Relaxed crystal structures

V3Pt (Pm-3n), relaxed in PBE:
{"group": "Pm-3n", "cell": {"a": 4.811}, "sites": [["V", "6c", 0.25, 0, 0.5], ["Pt", "2a", 0, 0, 0]]}
